Relaxed structures: Immm V3B4(001) on R-3m RbLuS2(0001)

12 cells of V3B4(001) on 8 of RbLuS2(0001), with [120] along [1-100]; the film is strained by +4.1% and −3.5% in the plane and −0.1% along its normal. The learned potential PET-MAD placed the film on the substrate, for up to three pairs of terminations. DFT then relaxed up to 6 Å on each side of the interface, with the rest of the substrate held and the rest of the film rigid, and the same atoms of each slab alone.

The interface (96 B, 24 Lu, 24 Rb, 48 S and 72 V atoms), relaxed in r2SCAN+rVV10:
264
Lattice="-5.9229 -3.4196 0 7.8972 -13.6783 0 0 0 50.4" pbc="T T F"
Rb 3.927 -13.691 6.771
Rb 1.953 -10.271 6.771
Rb -0.021 -6.851 6.771
Rb -1.996 -3.432 6.771
S 1.965 -14.821 8.85
S 5.921 -14.817 8.84
S -0.009 -11.401 8.85
S 3.946 -11.398 8.84
S -1.984 -7.981 8.85
S 1.972 -7.978 8.84
S -3.958 -4.562 8.85
S -0.002 -4.559 8.84
Lu 3.924 -15.969 10.304
Lu 1.95 -12.549 10.304
Lu 5.93 -12.534 10.283
Lu -0.024 -9.129 10.304
Lu 3.956 -9.114 10.283
Lu -1.998 -5.71 10.304
Lu 1.981 -5.695 10.283
Lu 0.007 -2.275 10.283
S 3.952 -13.674 11.75
S 7.885 -13.683 11.751
S 1.977 -10.255 11.75
S 5.911 -10.263 11.751
S 0.003 -6.835 11.75
S 3.937 -6.843 11.751
S -1.971 -3.415 11.75
S 1.962 -3.424 11.751
Rb 1.974 -14.818 14.069
Rb 0 -11.399 14.069
Rb 3.949 -11.399 14.069
Rb -1.974 -7.979 14.069
Rb 1.974 -7.979 14.069
Rb -3.949 -4.559 14.069
Rb 0 -4.559 14.069
Rb -1.974 -1.14 14.069
S 1.974 -12.538 16.428
S 5.923 -12.538 16.428
S 0 -9.119 16.428
S 3.949 -9.119 16.428
S -1.974 -5.699 16.428
S 1.974 -5.699 16.428
S -3.949 -2.28 16.428
S 0 -2.28 16.428
Lu 3.949 -13.678 17.87
Lu 1.974 -10.259 17.87
Lu 5.923 -10.259 17.87
Lu 0 -6.839 17.87
Lu 3.949 -6.839 17.87
Lu -1.974 -3.42 17.87
Lu 1.974 -3.42 17.87
Lu 0 0 17.87
S 1.974 -14.818 19.312
S 0 -11.399 19.312
S 3.949 -11.399 19.312
S -1.974 -7.979 19.312
S 1.974 -7.979 19.312
S -3.949 -4.559 19.312
S 0 -4.559 19.312
S -1.974 -1.14 19.312
Rb 1.974 -12.538 21.67
Rb 5.923 -12.538 21.67
Rb 0 -9.119 21.67
Rb 3.949 -9.119 21.67
Rb -1.974 -5.699 21.67
Rb 1.974 -5.699 21.67
Rb -3.949 -2.28 21.67
Rb 0 -2.28 21.67
S 0.005 -13.676 24
S 3.939 -13.683 24.003
S -1.97 -10.255 23.999
S 1.967 -10.263 24.002
S -3.942 -6.837 23.998
S -0.009 -6.844 24.002
S -5.918 -3.415 23.999
S -1.981 -3.423 24.001
Lu 5.937 -14.807 25.442
Lu 3.964 -11.39 25.443
Lu 1.988 -7.969 25.442
Lu 0.016 -4.551 25.441
Lu 1.956 -14.828 25.464
Lu -0.016 -11.406 25.46
Lu -1.992 -7.989 25.463
Lu -3.963 -4.567 25.459
S 1.972 -12.536 26.859
S 5.923 -12.538 26.867
S 0 -9.121 26.858
S 3.953 -9.115 26.858
S -1.975 -5.698 26.857
S 1.974 -5.698 26.866
S -3.947 -2.282 26.857
S 0.006 -2.276 26.856
Rb 3.922 -13.695 28.977
Rb 1.998 -10.246 28.978
Rb -0.022 -6.848 28.976
Rb -1.944 -3.403 28.974
V 1.661 -15.464 32.433
V 1.328 -12.608 32.443
V 4.137 -9.485 32.44
V -2.456 -7.194 32.439
V 3.802 -6.631 32.428
V 0.353 -4.075 32.446
V 0.019 -1.218 32.432
V 4.788 -15.182 32.463
V 4.465 -12.332 32.455
V 1 -9.758 32.463
V 0.68 -6.92 32.465
V -2.787 -4.348 32.457
B 3.058 -13.896 32.977
B 6.191 -13.614 32.983
B -0.398 -11.331 32.987
B 2.732 -11.046 32.978
B 5.862 -10.762 32.991
B -0.732 -8.481 32.985
B 2.412 -8.199 32.986
B -4.182 -5.919 32.989
B -1.053 -5.634 32.979
B 2.081 -5.349 32.991
B -4.516 -3.068 32.994
B -1.376 -2.785 32.979
B 3.22 -15.319 33.929
B -0.23 -12.756 33.93
B 2.895 -12.472 33.926
B 6.027 -12.19 33.93
B -0.565 -9.906 33.929
B 2.572 -9.624 33.93
B -0.892 -7.057 33.93
B 2.246 -6.775 33.931
B -4.348 -4.494 33.931
B -1.215 -4.209 33.928
B 1.911 -3.924 33.931
B -1.541 -1.361 33.928
V 1.498 -14.039 34.827
V 4.624 -13.755 34.831
V 7.75 -13.47 34.828
V 1.168 -11.189 34.83
V 4.296 -10.906 34.829
V -2.286 -8.625 34.828
V 0.84 -8.34 34.832
V 3.967 -8.056 34.828
V -2.616 -5.775 34.83
V 0.512 -5.492 34.831
V -2.945 -2.926 34.831
V 0.182 -2.643 34.828
B 3.224 -15.321 35.671
B -0.229 -12.757 35.671
B 2.896 -12.472 35.67
B 6.024 -12.188 35.671
B -0.56 -9.908 35.671
B 2.569 -9.623 35.671
B -0.889 -7.058 35.671
B 2.241 -6.774 35.672
B -4.344 -4.494 35.672
B -1.216 -4.209 35.67
B 1.91 -3.924 35.672
B -1.544 -1.359 35.67
B 3.061 -13.897 36.616
B 6.188 -13.613 36.616
B -0.394 -11.333 36.616
B 2.732 -11.048 36.616
B 5.858 -10.763 36.615
B -0.724 -8.483 36.616
B 2.404 -8.198 36.617
B -4.178 -5.918 36.616
B -1.052 -5.633 36.616
B 2.075 -5.349 36.616
B -4.508 -3.068 36.616
B -1.381 -2.784 36.616
V 1.663 -15.465 37.261
V 4.789 -15.18 37.261
V 1.334 -12.615 37.261
V 4.46 -12.33 37.261
V 1.005 -9.765 37.261
V 4.131 -9.48 37.261
V -2.45 -7.201 37.261
V 0.676 -6.916 37.261
V 3.801 -6.631 37.261
V -2.779 -4.351 37.261
V 0.346 -4.066 37.261
V 0.018 -1.216 37.261
V 3.06 -13.898 38.925
V 6.186 -13.613 38.925
V -0.395 -11.333 38.925
V 2.731 -11.048 38.925
V 5.857 -10.763 38.925
V -0.724 -8.484 38.925
V 2.402 -8.199 38.925
V -4.179 -5.919 38.925
V -1.053 -5.634 38.925
V 2.073 -5.349 38.925
V -4.508 -3.069 38.925
V -1.382 -2.784 38.925
B 1.662 -15.466 39.564
B 4.788 -15.181 39.564
B 1.333 -12.616 39.564
B 4.459 -12.331 39.564
B 1.004 -9.766 39.564
B 4.13 -9.481 39.564
B -2.451 -7.202 39.564
B 0.675 -6.917 39.564
B 3.801 -6.632 39.564
B -2.78 -4.352 39.564
B 0.346 -4.067 39.564
B 0.017 -1.217 39.564
B 1.497 -14.041 40.509
B 4.623 -13.756 40.509
B 7.749 -13.471 40.509
B 1.168 -11.191 40.509
B 4.294 -10.906 40.509
B -2.287 -8.627 40.509
B 0.839 -8.342 40.509
B 3.965 -8.057 40.509
B -2.616 -5.777 40.509
B 0.51 -5.492 40.509
B -2.945 -2.927 40.509
B 0.181 -2.642 40.509
V 3.226 -15.323 41.335
V -0.229 -12.758 41.335
V 2.897 -12.473 41.335
V 6.023 -12.188 41.335
V -0.558 -9.909 41.335
V 2.568 -9.624 41.335
V -0.887 -7.059 41.335
V 2.239 -6.774 41.335
V -4.342 -4.494 41.335
V -1.216 -4.209 41.335
V 1.91 -3.924 41.335
V -1.545 -1.36 41.335
B 1.496 -14.041 42.228
B 4.622 -13.756 42.228
B 7.748 -13.471 42.228
B 1.167 -11.191 42.228
B 4.293 -10.906 42.228
B -2.288 -8.626 42.228
B 0.838 -8.341 42.228
B 3.964 -8.056 42.228
B -2.617 -5.777 42.228
B 0.509 -5.492 42.228
B -2.946 -2.927 42.228
B 0.18 -2.642 42.228
B 1.659 -15.467 43.223
B 4.785 -15.182 43.223
B 1.33 -12.618 43.223
B 4.456 -12.333 43.223
B 1.001 -9.768 43.223
B 4.127 -9.483 43.223
B -2.454 -7.203 43.223
B 0.672 -6.918 43.223
B 3.798 -6.633 43.223
B -2.783 -4.354 43.223
B 0.343 -4.069 43.223
B 0.013 -1.219 43.223
V 3.057 -13.898 43.697
V 6.183 -13.613 43.697
V -0.398 -11.334 43.697
V 2.728 -11.049 43.697
V 5.854 -10.764 43.697
V -0.727 -8.484 43.697
V 2.399 -8.199 43.697
V -4.182 -5.919 43.697
V -1.056 -5.634 43.697
V 2.07 -5.349 43.697
V -4.511 -3.07 43.697
V -1.385 -2.785 43.697

The strained slab of Immm V3B4(001) alone (96 B and 72 V atoms), relaxed in r2SCAN+rVV10:
168
Lattice="-5.9229 -3.4196 0 7.8972 -13.6783 0 0 0 25.6" pbc="T T F"
V 1.664 -15.464 7.155
V 4.79 -15.179 7.155
V 1.335 -12.615 7.155
V 4.461 -12.33 7.155
V 1.006 -9.765 7.155
V 4.132 -9.48 7.155
V -2.449 -7.2 7.155
V 0.677 -6.915 7.155
V 3.803 -6.63 7.155
V -2.778 -4.351 7.155
V 0.348 -4.066 7.155
V 0.019 -1.216 7.155
B 3.062 -13.897 7.683
B 6.188 -13.612 7.683
B -0.393 -11.332 7.683
B 2.733 -11.047 7.683
B 5.859 -10.762 7.683
B -0.722 -8.483 7.683
B 2.404 -8.198 7.683
B -4.177 -5.918 7.683
B -1.051 -5.633 7.683
B 2.075 -5.348 7.683
B -4.506 -3.068 7.683
B -1.38 -2.783 7.683
B 3.227 -15.322 8.634
B -0.228 -12.757 8.634
B 2.898 -12.472 8.634
B 6.024 -12.187 8.634
B -0.557 -9.907 8.634
B 2.569 -9.623 8.634
B -0.886 -7.058 8.634
B 2.24 -6.773 8.634
B -4.341 -4.493 8.634
B -1.215 -4.208 8.634
B 1.911 -3.923 8.634
B -1.544 -1.359 8.634
V 1.5 -14.039 9.534
V 4.626 -13.754 9.534
V 7.752 -13.469 9.534
V 1.171 -11.19 9.534
V 4.297 -10.905 9.534
V -2.284 -8.625 9.534
V 0.842 -8.34 9.534
V 3.967 -8.055 9.534
V -2.613 -5.775 9.534
V 0.512 -5.49 9.534
V -2.942 -2.926 9.534
V 0.183 -2.641 9.534
B 3.227 -15.322 10.375
B -0.228 -12.757 10.375
B 2.898 -12.472 10.375
B 6.024 -12.187 10.375
B -0.557 -9.907 10.375
B 2.569 -9.622 10.375
B -0.886 -7.058 10.375
B 2.24 -6.773 10.375
B -4.341 -4.493 10.375
B -1.215 -4.208 10.375
B 1.911 -3.923 10.375
B -1.544 -1.359 10.375
B 3.063 -13.897 11.321
B 6.189 -13.612 11.32
B -0.392 -11.332 11.32
B 2.734 -11.047 11.32
B 5.86 -10.762 11.321
B -0.721 -8.483 11.321
B 2.405 -8.198 11.32
B -4.176 -5.918 11.321
B -1.051 -5.633 11.32
B 2.075 -5.348 11.32
B -4.505 -3.068 11.32
B -1.379 -2.783 11.321
V 1.664 -15.464 11.965
V 4.79 -15.179 11.965
V 1.335 -12.614 11.965
V 4.461 -12.329 11.965
V 1.006 -9.765 11.965
V 4.132 -9.48 11.965
V -2.449 -7.2 11.965
V 0.677 -6.915 11.965
V 3.803 -6.63 11.965
V -2.778 -4.351 11.965
V 0.348 -4.066 11.965
V 0.019 -1.216 11.965
V 3.062 -13.897 13.629
V 6.188 -13.612 13.629
V -0.393 -11.333 13.629
V 2.733 -11.048 13.629
V 5.859 -10.763 13.629
V -0.722 -8.483 13.629
V 2.404 -8.198 13.629
V -4.177 -5.918 13.629
V -1.051 -5.633 13.629
V 2.075 -5.348 13.629
V -4.506 -3.069 13.629
V -1.38 -2.784 13.629
B 1.664 -15.465 14.267
B 4.79 -15.18 14.267
B 1.335 -12.616 14.267
B 4.461 -12.331 14.267
B 1.006 -9.766 14.267
B 4.131 -9.481 14.267
B -2.449 -7.201 14.267
B 0.676 -6.916 14.267
B 3.802 -6.631 14.267
B -2.778 -4.352 14.267
B 0.347 -4.066 14.267
B 0.018 -1.217 14.267
B 1.499 -14.04 15.213
B 4.625 -13.755 15.213
B 7.751 -13.47 15.213
B 1.17 -11.191 15.213
B 4.296 -10.906 15.213
B -2.285 -8.626 15.213
B 0.841 -8.341 15.213
B 3.967 -8.056 15.213
B -2.614 -5.777 15.213
B 0.512 -5.492 15.213
B -2.943 -2.927 15.213
B 0.183 -2.642 15.213
V 3.227 -15.322 16.039
V -0.228 -12.758 16.039
V 2.898 -12.473 16.039
V 6.024 -12.188 16.039
V -0.557 -9.908 16.039
V 2.569 -9.623 16.039
V -0.886 -7.059 16.039
V 2.24 -6.774 16.039
V -4.341 -4.494 16.039
V -1.215 -4.209 16.039
V 1.911 -3.924 16.039
V -1.544 -1.359 16.039
B 1.497 -14.04 16.932
B 4.623 -13.755 16.932
B 7.749 -13.47 16.932
B 1.168 -11.191 16.932
B 4.294 -10.906 16.932
B -2.287 -8.626 16.932
B 0.839 -8.341 16.932
B 3.965 -8.056 16.932
B -2.616 -5.776 16.932
B 0.51 -5.491 16.932
B -2.945 -2.927 16.932
B 0.181 -2.642 16.932
B 1.66 -15.467 17.927
B 4.786 -15.182 17.927
B 1.331 -12.617 17.927
B 4.457 -12.332 17.927
B 1.002 -9.768 17.927
B 4.128 -9.483 17.927
B -2.453 -7.203 17.927
B 0.673 -6.918 17.927
B 3.799 -6.633 17.927
B -2.782 -4.353 17.927
B 0.344 -4.068 17.927
B 0.015 -1.219 17.927
V 3.058 -13.898 18.401
V 6.184 -13.613 18.401
V -0.397 -11.333 18.401
V 2.729 -11.048 18.401
V 5.855 -10.763 18.401
V -0.726 -8.483 18.401
V 2.4 -8.199 18.401
V -4.181 -5.919 18.401
V -1.055 -5.634 18.401
V 2.071 -5.349 18.401
V -4.51 -3.069 18.401
V -1.384 -2.784 18.401
